Relaxed surfaces of OsS2 (Pnnm)

Miller indices refer to the conventional cell with roughly a = 4.6 Å, b = 5.7 Å, c = 3.6 Å. A slab's termination, or an adsorbate's site, needn't be the most stable one. Unless it was free, the lattice is the bulk crystal's, which may come from another functional.

A (101) slab (10 Os and 20 S atoms), relaxed in r2SCAN:
30
Lattice="5.6532 0 0 0 5.8205 0 0 0 26.8822" pbc="T T F"
S 4.964 0.174 7.257
S 3.516 3.084 7.257
Os 5.588 2.285 7.892
Os 2.892 5.195 7.892
S 2.132 1.597 8.308
S 0.695 4.507 8.308
S 4.956 2.368 10.011
S 3.524 5.278 10.011
Os 2.838 1.58 10.605
Os 5.642 4.491 10.605
S 0.705 0.854 11.198
S 2.122 3.764 11.198
S 3.522 1.666 12.845
S 4.957 4.576 12.845
Os 0 0.924 13.441
Os 2.827 3.834 13.441
S 2.131 0.182 14.037
S 0.696 3.093 14.037
S 4.949 0.994 15.684
S 3.531 3.904 15.684
Os 2.815 0.268 16.277
Os 0.012 3.178 16.277
S 2.129 2.391 16.871
S 0.697 5.301 16.871
S 3.521 0.252 18.574
S 4.958 3.162 18.574
Os 2.761 2.474 18.99
Os 0.065 5.384 18.99
S 0.69 1.674 19.625
S 2.137 4.585 19.625

A (110) slab (8 Os and 16 S atoms), relaxed in r2SCAN:
24
Lattice="3.6174 0 0 0 7.263 0 0 0 27.9809" pbc="T T F"
S 0 5.513 7.328
S 1.809 1.457 8.087
Os 1.809 6.413 8.634
Os 0 2.851 8.77
S 1.809 4.184 9.369
S 0 6.747 10.103
S 0 1.793 10.736
S 1.809 4.346 11.625
Os 1.809 2.088 12.215
Os 0 5.721 12.216
S 1.809 7.1 12.814
S 0 2.385 13.692
S 0 4.666 14.289
S 1.809 7.213 15.166
Os 0 1.33 15.765
Os 1.809 4.962 15.766
S 1.809 2.705 16.356
S 0 5.257 17.245
S 0 0.303 17.877
S 1.809 2.867 18.612
Os 0 4.2 19.211
Os 1.809 0.638 19.347
S 1.809 5.594 19.894
S 0 1.537 20.653

A (100) slab (6 Os and 12 S atoms), relaxed in r2SCAN:
18
Lattice="3.6174 0 0 0 5.6532 0 0 0 28.4626" pbc="T T F"
S 1.809 5.45 7.131
Os 0 5.506 8.494
S 0 3.39 9.314
S 1.809 0.65 9.885
Os 1.809 2.792 10.806
S 1.809 4.916 11.753
S 0 2.104 12.129
Os 0 5.622 13.091
S 0 3.493 14.04
S 1.809 0.667 14.422
Os 1.809 2.796 15.371
S 1.809 4.93 16.334
S 0 2.089 16.71
Os 0 5.619 17.657
S 0 3.477 18.578
S 1.809 0.564 19.148
Os 1.809 2.679 19.968
S 0 2.624 21.332

A (210) slab (10 Os and 20 S atoms), relaxed in r2SCAN with the first 13 atoms held:
30
Lattice="3.6174 0 0 0 12.1914 0 0 0 26.3832" pbc="T T F"
S 1.809 7.513 10.877
S 0 0.074 11.419
Os 0 8.654 11.863
S 0 5.043 12.308
S 1.809 9.795 12.85
Os 1.809 12.128 12.921
S 1.809 2.27 12.991
S 0 7.022 13.533
Os 0 3.411 13.978
S 0 11.991 14.422
S 1.809 4.552 14.964
Os 1.809 6.885 15.035
S 1.809 9.219 15.106
S 0 10.13 7.292
Os 1.809 10.568 8.608
S 1.809 0.638 8.764
S 0 4.836 9.279
Os 0 1.665 9.873
S 0 10.265 10.171
S 1.809 2.816 10.79
Os 1.809 5.189 10.751
S 0 1.805 15.673
Os 0 10.481 16.023
S 0 6.697 16.628
S 1.809 4.034 17.029
S 1.809 11.598 17.008
Os 1.809 1.753 17.127
Os 0 4.935 18.173
S 0 2.39 18.673
S 1.809 5.438 19.538
